Relaxed crystal structures

PbTa2O6 (Pnma), relaxed in PBEsol:
{"group": "Pnma", "cell": {"a": 11.062, "b": 7.639, "c": 5.665}, "sites": [["Pb", "4c", 0.038, 0.25, 0.5379], ["Ta", "8d", 0.1426, 0.9965, 0.0361], ["O", "8d", 0.9775, 0.0355, 0.2159], ["O", "8d", 0.2159, 0.0483, 0.3522], ["O", "4c", 0.1466, 0.25, 0.9684], ["O", "4c", 0.8693, 0.25, 0.8636]]}

Dy2WO6 (C2/c), relaxed in r2SCAN:
{"group": "C2/c", "cell": {"a": 16.499, "b": 11.006, "c": 5.343, "beta": 110.5}, "sites": [["Dy", "4e", 0, 0.1067, 0.25], ["Dy", "4e", 0, 0.6336, 0.25], ["Dy", "8f", 0.1705, 0.1155, 0.9587], ["W", "8f", 0.1536, 0.3544, 0.3727], ["O", "8f", 0.0756, 0.2366, 0.0727], ["O", "8f", 0.1037, 0.2798, 0.5879], ["O", "8f", 0.0795, 0.4668, 0.1761], ["O", "8f", 0.2346, 0.4495, 0.6095], ["O", "8f", 0.2317, 0.2938, 0.2274], ["O", "8f", 0.0915, 0.9832, 0.1046]]}

Lu2UO6 (C2/c), relaxed in r2SCAN:
{"group": "C2/c", "cell": {"a": 16.845, "b": 10.554, "c": 5.283, "beta": 110.44}, "sites": [["Lu", "4e", 0, 0.111, 0.25], ["Lu", "4e", 0, 0.625, 0.25], ["Lu", "8f", 0.1616, 0.1187, 0.9174], ["U", "8f", 0.162, 0.366, 0.4186], ["O", "8f", 0.0894, 0.2533, 0.1107], ["O", "8f", 0.0841, 0.2599, 0.5913], ["O", "8f", 0.0848, 0.4945, 0.1063], ["O", "8f", 0.242, 0.4847, 0.6966], ["O", "8f", 0.2538, 0.265, 0.2697], ["O", "8f", 0.086, 0.9996, 0.0867]]}

PbTa2O6 (R-3m), relaxed in r2SCAN:
{"group": "R-3m", "cell": {"a": 10.568, "c": 11.35}, "sites": [["Pb", "3a", 0, 0, 0], ["Pb", "6c", 0, 0, 0.3238], ["Ta", "18g", 0.3494, 0, 0.5], ["O", "18f", 0.2808, 0, 0], ["O", "18h", 0.0958, 0.9042, 0.809], ["O", "18h", 0.1518, 0.8482, 0.4678]]}

PbTa2O6 (Pm), relaxed in r2SCAN:
{"group": "Pm", "cell": {"a": 12.64, "b": 3.911, "c": 12.708, "beta": 89.8}, "sites": [["Pb", "1a", 0.012, 0, 0.012], ["Pb", "1a", 0.2269, 0, 0.7036], ["Pb", "1a", 0.8399, 0, 0.3859], ["Pb", "1a", 0.3793, 0, 0.2306], ["Pb", "1a", 0.6991, 0, 0.8818], ["Ta", "1b", 0.0213, 0.5, 0.5086], ["Ta", "1b", 0.51, 0.5, 0.0065], ["Ta", "1b", 0.0967, 0.5, 0.2236], ["Ta", "1b", 0.9393, 0.5, 0.7928], ["Ta", "1b", 0.8026, 0.5, 0.0871], ["Ta", "1b", 0.2232, 0.5, 0.9313], ["Ta", "1b", 0.4531, 0.5, 0.7144], ["Ta", "1b", 0.5931, 0.5, 0.301], ["Ta", "1b", 0.7246, 0.5, 0.5836], ["Ta", "1b", 0.3125, 0.5, 0.4408], ["O", "1a", 0.0035, 0, 0.493], ["O", "1a", 0.5269, 0, -0.007], ["O", "1a", 0.0892, 0, 0.1982], ["O", "1a", 0.9325, 0, 0.7954], ["O", "1a", 0.8016, 0, 0.0659], ["O", "1a", 0.219, 0, 0.9087], ["O", "1a", 0.4246, 0, 0.7118], ["O", "1a", 0.5765, 0, 0.2897], ["O", "1a", 0.7328, 0, 0.5624], ["O", "1a", 0.3134, 0, 0.4169], ["O", "1b", 0.3589, 0.5, -0.0015], ["O", "1b", 0.6725, 0.5, 0.9931], ["O", "1b", 1.0122, 0.5, 0.3445], ["O", "1b", 0.0167, 0.5, 0.6561], ["O", "1b", 0.1713, 0.5, 0.5], ["O", "1b", 0.8597, 0.5, 0.493], ["O", "1b", 0.5229, 0.5, 0.8439], ["O", "1b", 0.5116, 0.5, 0.1542], ["O", "1b", 0.1507, 0.5, 0.0631], ["O", "1b", 0.8707, 0.5, 0.932], ["O", "1b", 0.9451, 0.5, 0.1354], ["O", "1b", 0.0802, 0.5, 0.8589], ["O", "1b", 0.3702, 0.5, 0.5737], ["O", "1b", 0.6626, 0.5, 0.4285], ["O", "1b", 0.5837, 0.5, 0.6395], ["O", "1b", 0.4398, 0.5, 0.3461], ["O", "1b", 0.2974, 0.5, 0.7826], ["O", "1b", 0.7261, 0.5, 0.216], ["O", "1b", 0.231, 0.5, 0.2855], ["O", "1b", 0.798, 0.5, 0.7137]]}
